Relaxed point defects in MgScAlO4 (R3m)

Each is one defect in a periodic cell, named by the atoms that it adds and removes. Nearby atoms may have rearranged, and its site needn't be the most stable one. Unless it was free, the lattice is the bulk crystal's, which may come from another functional.

Sc in place of one O atom (Al9Mg9O35Sc10, charge +5), loosely relaxed in r2SCAN:
63
Lattice="-1.6203 4.6773 -8.2719 -3.2405 3.7418 8.2719 4.8608 8.4192 0" pbc="T T T"
Mg -1.66 4.757 -8.099
Mg 1.624 9.998 -7.883
O -1.609 4.606 -5.952
Al -1.625 6.564 -5.87
O 1.617 10.184 -5.851
Al 1.595 12.069 -5.88
Al -0.12 9.377 -5.828
O -0.02 7.51 -5.723
O -1.701 6.475 -4.067
O -0.083 9.409 -3.958
O 1.589 12.071 -4.035
O 3.296 9.34 -3.901
Sc 0.002 7.47 -3.288
Sc -1.619 4.545 -3.203
Sc -3.261 7.421 -3.055
Sc -0.036 12.957 -3.109
Sc 1.62 10.216 -2.926
Sc -1.604 10.273 -2.79
O -0.103 5.614 -1.962
O 1.562 8.189 -1.884
O 0.025 11.216 -1.928
O 3.223 11.249 -1.897
O 1.797 14.004 -1.882
O -1.585 8.124 -1.796
Mg 1.293 6.242 -0.737
Sc -1.532 6.363 -0.702
Mg 0.462 14.599 -0.622
Mg 1.555 2.933 0.018
Mg 0.067 11.332 0.027
Mg 1.631 8.534 0.119
Mg 3.225 11.194 0.052
Mg -1.633 8.705 0.201
O -0.045 7.403 0.431
O 3.206 7.326 0.505
O -3.159 7.384 0.455
O 0.003 1.928 0.576
O 1.468 4.765 0.584
O 1.619 10.345 0.593
O -1.631 10.536 0.599
O 0.14 13.155 0.615
O -1.631 2.955 2.325
O -1.612 8.442 2.304
O 1.587 8.366 2.323
O -3.116 5.549 2.426
O -0.162 5.57 2.387
Al -3.195 7.392 2.366
Al -0.036 7.41 2.356
Al 1.6 10.295 2.434
Al -1.596 10.362 2.451
O 0.03 11.238 2.495
Al 0.102 13.079 2.49
Al -1.63 4.696 2.794
O -3.211 7.38 4.24
O -0.01 7.39 4.251
O -1.588 10.193 4.282
O 1.661 10.189 4.273
O -1.606 4.636 4.528
Sc -1.613 8.289 5.165
Sc 0.013 11.163 5.3
Sc -3.26 5.564 5.492
O -1.627 6.565 6.358
O -0.01 9.306 6.505
O 1.651 11.882 6.484

Sc in place of one O atom (Al9Mg9O35Sc10, charge -1), loosely relaxed in r2SCAN:
63
Lattice="-1.6203 4.6773 -8.2719 -3.2405 3.7418 8.2719 4.8608 8.4192 0" pbc="T T T"
Mg 0.047 7.556 -8.198
O 0.004 7.608 -6.054
Al -1.696 6.599 -6.029
Al -0.019 9.413 -5.925
Al 1.849 12.29 -5.932
O 1.544 10.329 -5.718
Sc -1.193 4.922 -4.301
O 1.445 6.447 -4.103
O -1.696 6.915 -4.1
O -0.119 9.372 -4.052
O 1.831 12.281 -3.812
Sc 1.623 10.276 -3.233
Sc -0.01 13.104 -3.236
Sc -0.053 7.523 -3.011
Sc -1.6 10.302 -2.864
Sc -3.249 7.499 -2.844
O -0.168 5.515 -2.137
O 1.639 8.395 -2.135
Sc -2.02 4.445 -1.994
O 0.071 11.264 -2.015
O -1.576 8.436 -1.88
O 3.149 10.892 -1.826
O 1.285 14.117 -1.827
Mg 1.681 8.406 -0.175
Mg -0.003 5.609 -0.082
O -1.677 4.643 0.03
Mg 0.009 11.229 -0.043
Mg -1.533 8.423 0.074
Mg 3.189 11.113 0.137
Mg 1.498 14.041 0.137
O 0.038 1.893 0.401
O -3.2 7.503 0.401
O 1.66 4.797 0.451
O 0.124 7.456 0.45
O 3.265 7.496 0.476
O -1.583 10.311 0.499
O 1.538 10.194 0.577
O -0.124 13.071 0.577
O -1.664 2.984 2.163
O -3.108 5.482 2.162
O -0.083 5.565 2.23
Al -3.233 7.39 2.242
O -1.51 8.362 2.218
Al 0.039 7.438 2.347
Al -1.693 10.248 2.345
Al 1.687 10.227 2.4
Al -0.019 13.183 2.4
O -0.029 11.209 2.518
Al -1.601 4.687 2.619
O 1.615 8.333 2.554
O -2.958 7.233 4.168
O -0.046 7.37 4.22
O 1.744 10.355 4.201
O 0.119 13.17 4.201
O -1.611 4.681 4.375
Sc -0.011 11.218 5.027
Sc -1.613 8.352 5.26
Sc -3.231 5.598 5.427
O -0.011 9.38 6.135
O 1.537 12.112 6.278
O -1.583 6.578 6.392
Mg 0.02 9.411 8.095
Mg -3.217 3.754 8.227

Sc in place of one O atom (Al9Mg9O35Sc10, charge -3), loosely relaxed in r2SCAN:
63
Lattice="-1.6203 4.6773 -8.2719 -3.2405 3.7418 8.2719 4.8608 8.4192 0" pbc="T T T"
Mg 0.082 7.573 -8.209
O 0.116 7.651 -6.128
Al -1.636 6.588 -6.043
Al -0.002 9.417 -5.918
Al 1.852 12.291 -5.916
O 1.551 10.326 -5.739
O -1.574 7.132 -4.302
Sc -1.291 4.999 -4.197
O 1.503 6.48 -4.113
O -0.093 9.392 -4.043
O 1.748 12.2 -3.784
Sc 1.618 10.259 -3.172
Sc -0.024 13.1 -3.216
Sc -0.065 7.483 -2.999
Sc -3.168 7.341 -2.906
Sc -1.606 10.263 -2.848
O -0.063 5.512 -2.128
O 1.63 8.371 -2.097
Sc -2.129 4.566 -2.018
O 0.038 11.217 -1.963
O -1.576 8.401 -1.867
O 3.17 10.906 -1.843
O 1.055 14.077 -1.694
Mg 1.685 8.382 -0.152
Mg 0.006 5.603 -0.109
O -1.696 4.703 0.006
Mg 0.03 11.209 0.014
Mg -1.547 8.392 0.078
Mg 3.208 11.16 0.098
Mg 1.47 14.062 0.201
O 0.057 1.918 0.389
O 1.668 4.822 0.432
O 0.113 7.441 0.446
O -3.223 7.525 0.453
O 3.281 7.486 0.472
O 1.588 10.173 0.549
O -1.574 10.272 0.46
O -0.138 13.057 0.601
O -1.678 3.02 2.113
O -3.126 5.497 2.198
O -0.078 5.55 2.221
O -1.489 8.367 2.229
Al -3.309 7.482 2.305
Al -1.674 10.246 2.335
Al 0.029 7.417 2.351
Al 1.773 10.188 2.378
O -0.001 11.193 2.424
Al -0.027 13.153 2.412
O 1.596 8.297 2.516
Al -1.608 4.693 2.642
O -2.989 7.266 4.152
O -0.038 7.338 4.219
O 1.708 10.337 4.173
O 0.089 13.132 4.204
O -1.604 4.685 4.382
Sc 0.023 11.216 5.102
Sc -1.624 8.355 5.223
Sc -3.249 5.601 5.414
O -0.058 9.366 6.142
O 1.527 12.093 6.283
O -1.59 6.583 6.382
Mg 0.049 9.407 8.085
Mg -3.217 3.768 8.206

Sc in place of one O atom (Al9Mg9O35Sc10, charge +2, atomic moments summing to 0.8 μB), loosely relaxed in r2SCAN:
63
Lattice="-1.6203 4.6773 -8.2719 -3.2405 3.7418 8.2719 4.8608 8.4192 0" pbc="T T T"
Al -1.58 6.753 -6.011
O 0.049 7.598 -6.044
Al -0.005 9.417 -5.939
Al 1.676 12.193 -5.881
O 1.592 10.351 -5.74
O -1.684 6.845 -4.19
Sc -1.155 4.945 -4.099
O 1.429 6.437 -4.097
O -0.08 9.36 -4.072
O 1.878 12.307 -3.878
Sc 1.625 10.255 -3.187
Sc -0.026 13.115 -3.188
Sc -0.026 7.554 -3.001
Sc -1.617 10.291 -2.953
Sc -3.278 7.517 -2.908
O -0.228 5.48 -2.116
O 1.633 8.388 -2.117
O 0.091 11.276 -2.064
O -1.607 8.418 -1.945
Sc -2.045 4.431 -1.826
O 3.185 10.899 -1.821
O 1.31 14.145 -1.822
Mg 1.677 8.401 -0.154
Mg 0 11.225 -0.098
Mg -0.002 5.611 -0.046
Mg -1.538 8.439 0.017
Mg -3.183 11.285 0.016
O -1.708 4.626 0.182
Mg 3.199 11.045 0.158
Mg 1.444 14.086 0.157
O 0.058 1.847 0.488
O 1.66 4.779 0.457
O -3.231 7.545 0.488
O 0.109 7.466 0.457
O 3.3 7.516 0.548
O -1.58 10.313 0.486
O 1.519 10.197 0.577
O -0.13 13.053 0.576
O -1.652 2.889 2.185
O -3.185 5.543 2.185
O -0.078 5.568 2.231
O -1.496 8.404 2.229
Al -3.042 7.416 2.262
Al 0.052 7.448 2.333
Al -1.643 10.277 2.332
Al 1.6 10.266 2.393
Al -0.031 13.089 2.392
Al -1.635 4.669 2.485
O 1.659 8.362 2.534
O -0.035 11.204 2.527
O -3.015 7.279 4.082
O -0.036 7.41 4.2
O 1.717 10.334 4.194
O 0.088 13.156 4.194
O -1.63 4.671 4.276
Sc -0.022 11.211 5.042
Sc -1.572 8.361 5.273
Sc -3.23 5.561 5.363
O -0.018 9.379 6.155
O -1.613 6.559 6.326
O 1.549 12.118 6.252
Mg 0.013 9.411 8.118
Mg -3.217 3.755 8.183

Sc in place of one O atom (Al9Mg9O35Sc10, charge +4, atomic moments summing to 0.5 μB), loosely relaxed in r2SCAN:
63
Lattice="-1.6203 4.6773 -8.2719 -3.2405 3.7418 8.2719 4.8608 8.4192 0" pbc="T T T"
Mg 1.621 10.013 -7.904
O -1.603 4.617 -5.97
Al -1.63 6.567 -5.863
O 1.624 10.196 -5.861
Al 1.608 12.077 -5.881
O -0.019 7.509 -5.754
Al -0.111 9.375 -5.83
O -1.663 6.457 -4.054
O 1.641 6.456 -3.988
O -0.057 9.401 -3.97
O 1.594 12.086 -4.038
O 3.282 9.31 -3.92
Sc -1.617 4.559 -3.154
Sc -0.025 7.476 -3.215
Sc -3.215 7.436 -3.055
Sc -0.027 12.954 -3.084
Sc 1.626 10.217 -2.926
Sc -1.61 10.235 -2.794
O -0.135 5.613 -1.921
O 1.57 8.186 -1.865
O -1.589 8.263 -1.887
O 0.031 11.208 -1.923
O 3.223 11.208 -1.941
O 1.796 14.013 -1.872
Mg 1.254 6.262 -0.725
Mg 0.437 14.644 -0.647
Sc -1.564 6.051 -0.442
Mg -1.633 2.938 0.032
Mg 1.546 2.925 0.025
Mg 0.075 11.322 0.043
Mg -1.616 8.649 0.087
Mg 1.652 8.557 0.13
Mg -0.041 0.118 0.161
O -3.154 7.372 0.45
O -0.051 7.389 0.429
O 3.227 7.338 0.501
O -0.035 1.959 0.583
O 1.478 4.77 0.583
O 1.663 10.373 0.598
O -1.634 10.485 0.576
O 0.13 13.165 0.596
O -1.614 8.432 2.302
O 1.596 8.368 2.3
O -1.63 2.898 2.441
O -3.142 5.565 2.443
O -0.142 5.585 2.409
Al -3.199 7.407 2.365
Al -0.033 7.422 2.362
Al -1.608 10.339 2.436
Al 1.616 10.297 2.443
O 0.024 11.227 2.464
Al 0.092 13.076 2.472
Al -1.633 4.683 2.718
O -3.216 7.405 4.242
O -0.001 7.425 4.249
O 1.643 10.176 4.289
O -1.624 4.654 4.475
Sc -1.603 8.291 5.173
Sc 0.015 11.153 5.297
Sc -3.257 5.569 5.438
O -1.639 6.56 6.354
O -0.021 9.306 6.513
O 1.661 11.872 6.482

Sc in place of one O atom (Al9Mg9O35Sc10, charge -2, atomic moments summing to 0.8 μB), loosely relaxed in r2SCAN:
63
Lattice="-1.6203 4.6773 -8.2719 -3.2405 3.7418 8.2719 4.8608 8.4192 0" pbc="T T T"
Mg 0.066 7.567 -8.202
O 0.073 7.635 -6.097
Al -1.664 6.592 -6.033
Al -0.01 9.418 -5.924
Al 1.846 12.296 -5.919
O 1.549 10.327 -5.727
Sc -1.253 4.957 -4.238
O -1.615 7.042 -4.224
O 1.489 6.47 -4.111
O -0.105 9.388 -4.049
O 1.768 12.248 -3.797
Sc 1.623 10.268 -3.204
Sc -0.042 13.091 -3.212
Sc -0.039 7.512 -3.019
Sc -3.201 7.4 -2.872
Sc -1.605 10.279 -2.851
O -0.126 5.53 -2.145
O 1.643 8.385 -2.117
Sc -2.089 4.514 -1.999
O 0.05 11.24 -1.985
O -1.566 8.406 -1.879
O 3.156 10.901 -1.842
O 1.133 14.091 -1.745
Mg 1.684 8.392 -0.162
Mg -0.002 5.608 -0.104
O -1.688 4.675 0.019
Mg 0.025 11.218 -0.006
Mg -1.539 8.405 0.072
Mg 3.203 11.139 0.113
Mg 1.482 14.052 0.176
O 0.05 1.906 0.397
O 1.66 4.813 0.437
O 0.117 7.448 0.446
O -3.211 7.515 0.429
O 3.276 7.492 0.475
O -1.576 10.29 0.472
O 1.571 10.181 0.56
O -0.132 13.063 0.593
O -1.67 3.004 2.136
O -3.117 5.493 2.185
O -0.082 5.556 2.227
O -1.497 8.368 2.222
Al -3.271 7.438 2.275
Al 0.031 7.425 2.347
Al -1.678 10.249 2.335
Al 1.738 10.201 2.387
Al -0.022 13.164 2.408
O 1.6 8.308 2.532
O -0.006 11.199 2.465
Al -1.605 4.689 2.637
O -2.974 7.256 4.156
O -0.053 7.348 4.221
O 1.733 10.329 4.188
O 0.105 13.147 4.204
O -1.607 4.676 4.385
Sc 0.013 11.216 5.068
Sc -1.623 8.357 5.24
Sc -3.238 5.596 5.422
O -0.043 9.373 6.144
O 1.539 12.097 6.277
O -1.591 6.584 6.386
Mg 0.035 9.41 8.096
Mg -3.216 3.762 8.214

Sc in place of one Mg atom (Al9Mg8O36Sc10, charge +1), loosely relaxed in r2SCAN:
63
Lattice="-1.6203 4.6773 -8.2719 -3.2405 3.7418 8.2719 4.8608 8.4192 0" pbc="T T T"
O -1.624 4.676 -5.97
O -0.009 7.48 -5.903
Al -0.005 9.355 -5.865
O 1.615 10.298 -5.898
Al -1.616 6.564 -5.84
Al 1.601 12.15 -5.828
O -0.026 3.766 -4.019
O -1.612 6.515 -4.02
O 1.604 6.54 -4.035
O 0.005 9.348 -4.023
O 3.236 9.361 -4.037
O 1.643 12.176 -4.009
Sc -3.22 7.47 -3.052
Sc 0.003 7.484 -2.984
Sc -1.62 10.291 -3.01
Sc 1.622 10.287 -2.991
Sc -0.002 13.1 -2.99
Sc -1.622 4.679 -2.923
O 0.008 5.617 -1.953
O -1.631 8.413 -1.979
O 1.632 8.412 -1.975
O -0.001 11.226 -1.973
O 3.252 11.211 -1.958
O 1.611 14.051 -1.957
Mg 0.003 5.615 0.013
Mg -1.584 8.424 -0.013
Mg 1.581 8.422 -0.008
Sc 4.855 8.417 -0.008
Mg -0.002 11.224 0
Mg 3.216 11.25 0.003
Mg 1.628 14 0.004
O 0 1.912 0.53
O -1.616 4.681 0.54
O 1.614 4.68 0.545
O -3.205 7.465 0.531
O -0.003 7.477 0.545
O 3.2 7.461 0.533
O -1.626 10.287 0.529
O 1.621 10.286 0.534
O -0.004 13.099 0.534
O -1.612 2.801 2.377
Al -1.616 4.68 2.398
O -3.241 5.625 2.376
O -0.002 5.613 2.385
Al -3.226 7.481 2.433
Al -0.002 7.481 2.406
O -1.629 8.414 2.37
O 1.625 8.411 2.371
Al -1.628 10.286 2.392
Al 1.618 10.284 2.395
O -0.006 11.223 2.378
Al -0.006 13.099 2.395
O -1.625 4.676 4.237
O -0.002 7.492 4.249
O 1.623 10.284 4.235
Sc -3.242 5.637 5.221
Sc -0.024 11.212 5.202
Sc -1.618 8.423 5.285
O -1.631 6.544 6.293
O -0.001 9.37 6.297
O 1.617 12.159 6.267
Mg -1.599 6.578 8.26
Mg -0.017 9.321 8.262

Al in place of one O atom (Al10Mg9O35Sc9, charge +1), loosely relaxed in r2SCAN:
63
Lattice="-1.6203 4.6773 -8.2719 -3.2405 3.7418 8.2719 4.8608 8.4192 0" pbc="T T T"
Al -1.762 6.641 -6.182
O -0.11 7.459 -5.956
Al 1.541 12.115 -5.968
Al -0.021 9.321 -5.882
O 1.549 10.273 -5.768
Al -1.507 4.743 -4.695
O 1.556 6.51 -4.1
O -0.095 9.325 -4.057
O 1.863 12.3 -4.117
O -0.208 3.915 -3.707
O -1.573 6.278 -3.702
Sc 1.65 10.293 -3.182
Sc 0.017 13.114 -3.182
Sc 0.022 7.465 -2.988
Sc -1.607 10.296 -2.919
Sc -3.227 7.435 -2.838
Sc -1.538 4.723 -2.092
O 1.684 8.458 -2.125
O 0.069 11.262 -2.076
O -1.57 8.422 -1.947
O 3.123 11.077 -1.908
O 1.431 14.002 -1.909
O 0.267 5.763 -1.794
Mg 1.623 8.422 -0.169
O -1.573 4.703 -0.057
Mg -0.003 11.222 -0.089
Mg -1.581 8.429 -0.008
Mg 3.148 11.189 0.023
Mg -3.212 11.253 -0.008
Mg 1.544 13.969 0.023
Mg 0.098 5.667 0.133
O -0.013 1.863 0.309
O -3.252 7.475 0.308
O 3.219 7.469 0.507
O -1.604 10.298 0.527
O 1.701 4.684 0.553
O 0.047 7.547 0.551
O 1.557 10.231 0.552
O -0.081 13.07 0.551
Al -3.229 7.316 2.089
O -1.637 3.006 2.156
O -3.075 5.5 2.156
O -0.068 5.573 2.25
O -1.694 8.336 2.316
Al -0.039 7.482 2.389
Al -1.675 10.258 2.362
Al 1.647 10.264 2.375
Al -0.008 13.128 2.373
O 1.57 8.364 2.502
O -0.016 11.214 2.477
Al -1.583 4.698 2.636
O -0.072 7.411 4.213
O 1.776 10.352 4.175
O 0.134 13.196 4.172
O -1.622 4.676 4.368
Sc 0.027 11.24 5.032
Sc -1.623 8.445 5.281
Sc -3.277 5.645 5.435
O 0.068 9.388 6.145
O 1.563 12.125 6.238
O -1.593 6.588 6.325
Mg 0.005 9.353 8.102
Mg 1.574 12.133 8.151

Al in place of one O atom (Al10Mg9O35Sc9, charge +3), loosely relaxed in r2SCAN:
63
Lattice="-1.6203 4.6773 -8.2719 -3.2405 3.7418 8.2719 4.8608 8.4192 0" pbc="T T T"
O -1.721 4.621 -5.964
O 1.584 10.228 -5.973
Al -1.688 6.515 -5.893
O -0.059 7.507 -5.931
Al -0.057 9.352 -5.862
Al 1.542 12.118 -5.872
O -0.084 3.706 -4.036
O -1.693 6.497 -4.036
O 1.501 6.481 -4.024
O -0.067 9.381 -4.035
O 3.207 9.417 -4.005
O 1.543 12.117 -4.023
Sc -0.122 7.508 -3.139
Sc -1.695 4.635 -2.963
Sc -1.663 10.265 -2.857
Sc 1.572 10.272 -2.94
Sc -0.04 13.066 -2.941
Sc -3.293 7.444 -2.846
O 1.556 8.305 -1.908
O -1.626 8.373 -1.935
O -0.033 11.208 -1.943
O 3.159 11.217 -1.922
O 1.571 13.966 -1.922
O 0.023 5.626 -1.789
Mg 1.605 6.538 -1.026
Mg 1.556 2.803 0.033
Mg -1.658 8.367 0.034
Mg 4.755 8.361 0.013
Mg -0.038 11.206 -0.02
Mg -1.639 2.876 0.055
Al -0.299 5.443 0.137
Mg -3.191 5.564 0.054
Mg 1.558 8.613 0.165
Mg -1.484 13.884 0.165
O 1.451 4.811 0.441
O 0.029 7.273 0.445
O 3.056 7.379 0.446
O -0.064 1.838 0.524
O -3.305 7.446 0.524
O -1.635 10.283 0.556
O 1.578 10.419 0.609
O 0.089 12.998 0.61
O -1.647 2.883 2.341
O -3.191 5.555 2.341
O -0.111 5.55 2.301
O -1.632 8.363 2.343
O 1.545 8.421 2.3
Al -3.303 7.446 2.379
Al -0.033 7.439 2.41
Al -1.671 10.264 2.403
Al 1.596 10.315 2.446
Al 0.007 13.066 2.447
O -0.049 11.2 2.57
Al -1.661 4.657 2.652
O -0.012 7.412 4.238
O 1.656 10.232 4.267
O -1.659 4.656 4.399
Sc 0.001 11.229 5.041
Sc -1.662 8.302 5.127
Sc -3.303 5.588 5.425
O -1.664 6.569 6.336
O 1.509 12.098 6.301
O -0.132 9.356 6.362

Al in place of one O atom (Al10Mg9O35Sc9, charge +5), loosely relaxed in r2SCAN:
63
Lattice="-1.6203 4.6773 -8.2719 -3.2405 3.7418 8.2719 4.8608 8.4192 0" pbc="T T T"
Al -1.586 6.632 -6.3
Al 1.504 12.125 -5.96
Al 0.005 9.329 -5.858
O -1.584 4.884 -5.832
O -0.123 7.443 -5.797
O 1.588 10.293 -5.843
O 1.593 12.205 -4.138
O 1.514 6.582 -4.003
O 0.001 9.34 -4.017
O 3.3 9.5 -4.034
Sc -1.553 4.66 -3.806
Sc 1.604 10.341 -3.117
Sc -1.601 10.317 -3.045
Sc -0.018 13.107 -3.007
Sc -3.353 7.605 -2.861
Sc 0.151 7.633 -2.832
O -0.294 5.584 -2.124
O -1.622 8.394 -2.036
O 1.708 8.514 -1.985
O 0.026 11.253 -2.032
O 3.22 11.561 -2.008
O 1.782 14.028 -1.955
Al -1.656 4.79 -1.383
Mg -0.033 11.235 -0.068
Mg -1.613 8.493 -0.043
Mg 1.634 8.475 0.009
Mg 3.174 11.098 -0.006
O 0.033 1.885 0.237
Mg 0.156 5.694 0.227
Mg 1.433 14.118 0.177
O -1.604 4.696 0.329
O -0.004 7.543 0.477
O 3.268 7.485 0.523
O -3.265 7.577 0.489
O -0.084 13.065 0.549
O 1.667 4.632 0.554
O -1.636 10.345 0.571
O 1.563 10.344 0.571
O -3.187 5.595 2.215
O -1.5 2.823 2.3
O -0.026 5.614 2.31
Al -3.125 7.485 2.283
O 1.601 8.445 2.316
Al 0.005 7.537 2.359
O -1.59 8.454 2.389
Al -1.646 10.314 2.407
Al 1.617 10.296 2.406
Al -0.027 13.108 2.399
Al -1.607 4.684 2.461
O -0.006 11.238 2.568
O -3.192 7.388 4.095
O 0.048 7.497 4.2
O 1.78 10.297 4.235
O -1.659 4.671 4.262
Sc 0.011 11.258 5.037
Sc -1.548 8.428 5.131
Sc -3.218 5.657 5.319
O -1.59 6.624 6.192
O -0.007 9.392 6.195
O 1.563 12.178 6.24
Mg -1.538 6.592 8.108
Mg -0.017 9.354 8.179
Mg 1.586 12.141 8.151

Al in place of one O atom (Al10Mg9O35Sc9, charge -1), loosely relaxed in r2SCAN:
63
Lattice="-1.6203 4.6773 -8.2719 -3.2405 3.7418 8.2719 4.8608 8.4192 0" pbc="T T T"
Al -1.579 6.523 -6.155
Al 1.599 12.15 -6.13
O -0.046 7.574 -5.957
Al -0.034 9.371 -5.882
O 1.485 10.317 -5.733
Al -1.601 4.679 -4.754
O 1.541 6.502 -4.103
O -0.143 9.359 -4.038
O 1.884 12.31 -3.76
O -0.257 3.841 -3.676
O -1.66 6.271 -3.684
Sc 1.624 10.316 -3.151
Sc 0.027 13.087 -3.152
Sc -0.025 7.441 -3.041
Sc -1.61 10.295 -2.865
Sc -3.241 7.418 -2.81
O 1.64 8.429 -2.174
Sc -1.639 4.666 -2.139
O 0.026 11.24 -1.967
O -1.571 8.408 -1.929
O 0.22 5.737 -1.849
O 3.128 10.979 -1.818
O 1.352 14.054 -1.817
Mg 1.605 8.433 -0.243
O -1.596 4.688 -0.078
Mg -1.545 8.435 0.007
Mg 0.031 11.245 0.035
Mg -3.19 11.278 0.007
Mg 0.08 5.656 0.078
Mg 3.207 11.177 0.103
Mg 1.566 14.023 0.102
O 0.048 1.857 0.312
O 3.149 7.431 0.339
O -3.225 7.529 0.31
O 1.699 4.719 0.522
O 0.079 7.526 0.521
O -1.595 10.304 0.528
O 1.596 10.206 0.584
O -0.085 13.12 0.586
Al -3.235 7.528 2.113
O -1.54 2.992 2.184
O -3.032 5.587 2.182
O -0.073 5.568 2.224
O -1.561 8.334 2.313
Al 0 7.444 2.389
Al -1.697 10.244 2.37
Al 1.76 10.198 2.401
Al -0.008 13.288 2.401
O 1.577 8.296 2.538
O 0.008 11.226 2.48
Al -1.581 4.696 2.659
O -0.065 7.354 4.233
O 1.781 10.328 4.192
O 0.112 13.216 4.189
O -1.624 4.672 4.393
Sc 0.012 11.232 4.99
Sc -1.666 8.418 5.231
Sc -3.296 5.638 5.463
O 0.021 9.366 6.099
O 1.53 12.105 6.243
O -1.605 6.595 6.343
Mg 0.004 9.333 8.029
Mg 1.559 12.123 8.163

Al in place of one O atom (Al10Mg9O35Sc9, charge -3), loosely relaxed in r2SCAN:
63
Lattice="-1.6203 4.6773 -8.2719 -3.2405 3.7418 8.2719 4.8608 8.4192 0" pbc="T T T"
Al -1.563 6.51 -5.978
O 0.008 7.476 -6.007
O 1.615 9.987 -5.991
Al -0.003 9.292 -5.87
Al 1.331 11.982 -5.93
Al -1.861 4.565 -4.672
O 0.391 11.444 -4.493
O 1.64 6.562 -4.062
O -0.111 9.127 -4.066
O -0.047 3.825 -3.854
O -1.57 6.45 -3.834
Sc 1.702 10.448 -3.252
Sc 0.173 13.086 -3.257
Sc -1.45 10.386 -3.049
Sc -3.176 7.494 -2.864
Sc 0.054 7.494 -2.915
Sc -1.556 4.719 -2.143
O 1.699 8.472 -2.025
O 0.074 11.264 -1.976
O -1.565 8.474 -1.91
O 3.276 11.082 -1.872
O 1.508 14.134 -1.865
O 0.224 5.736 -1.821
Mg 1.568 8.474 -0.055
Mg -1.593 13.955 -0.062
O -1.582 4.701 0.005
Mg 4.755 8.359 0.008
Mg -1.625 8.469 0.035
Mg -3.191 11.201 0.029
Mg 0.079 11.265 -0.031
Mg -1.57 2.784 0.075
Mg -3.238 5.669 0.082
Mg 0.072 5.652 0.105
O 0.039 1.814 0.438
O 1.622 4.649 0.494
O 3.104 7.4 0.51
O -3.278 7.545 0.455
O -0.029 7.496 0.492
O -1.531 10.34 0.523
O 1.674 10.33 0.516
O 0.063 13.113 0.516
O -1.523 2.996 2.223
O -3.035 5.598 2.228
O -0.048 5.586 2.26
Al -3.256 7.553 2.319
O -1.626 8.429 2.27
O 1.356 8.558 2.279
Al -0.058 7.51 2.4
Al -1.589 10.306 2.386
Al 1.728 10.307 2.378
O 0.068 11.259 2.385
Al 0.071 13.163 2.378
Al -1.563 4.712 2.617
O -0.241 7.499 4.206
O 1.76 10.416 4.2
O 0.178 13.151 4.2
O -1.568 4.706 4.358
Sc 0.054 11.255 5.209
Sc -1.584 8.458 5.346
Sc -3.197 5.664 5.404
O 0.087 9.394 6.243
O 1.614 12.156 6.333
O -1.542 6.57 6.357

Al in place of one O atom (Al10Mg9O35Sc9, charge +2, atomic moments summing to 0.4 μB), loosely relaxed in r2SCAN:
63
Lattice="-1.6203 4.6773 -8.2719 -3.2405 3.7418 8.2719 4.8608 8.4192 0" pbc="T T T"
Al -1.688 6.693 -6.044
Al 1.487 12.088 -5.995
O -0.052 7.491 -5.927
Al -0.018 9.339 -5.895
O 1.559 10.278 -5.79
Al -1.577 4.697 -4.675
O 1.577 6.521 -4.096
O -0.095 9.355 -4.058
O 1.837 12.282 -4.088
O -0.162 3.844 -3.971
O -1.61 6.352 -3.976
Sc 1.632 10.28 -3.15
Sc -0.002 13.108 -3.151
Sc 0.021 7.481 -3.04
Sc -3.255 7.463 -2.885
Sc -1.604 10.298 -2.901
O 1.653 8.443 -2.12
Sc -1.596 4.689 -2.05
O -1.587 8.377 -1.973
O 0.073 11.265 -2.049
O 0.167 5.709 -1.89
O 3.181 11.079 -1.906
O 1.465 14.051 -1.908
Mg 1.616 8.425 -0.163
Mg 0.011 11.23 -0.061
O -1.602 4.686 -0.026
Mg -1.586 8.425 -0.02
Mg 0.088 5.662 0.086
Mg 3.192 11.157 0.058
Mg 1.538 14.022 0.057
O 0.014 1.851 0.439
O -3.248 7.504 0.436
O 1.686 4.689 0.534
O 0.044 7.532 0.533
O 3.219 7.47 0.493
O -1.605 10.297 0.509
O 1.579 10.233 0.554
O -0.068 13.087 0.553
O -1.62 2.972 2.212
O -3.097 5.532 2.211
O -0.072 5.57 2.237
Al -3.144 7.355 2.225
O -1.637 8.371 2.345
Al -0.023 7.474 2.377
Al -1.643 10.276 2.352
Al 1.626 10.27 2.374
O -0.008 11.22 2.442
Al -0.013 13.109 2.373
O 1.574 8.37 2.485
Al -1.588 4.696 2.615
O -0.048 7.397 4.215
O 1.739 10.336 4.181
O 0.101 13.174 4.18
O -1.612 4.681 4.355
Sc 0.015 11.233 5.069
Sc -1.611 8.436 5.234
Sc -3.264 5.608 5.387
O 0.04 9.368 6.152
O -1.639 6.595 6.302
O 1.579 12.135 6.264
Mg 0.005 9.346 8.109
Mg 1.596 12.146 8.203
Mg -1.598 6.573 8.255
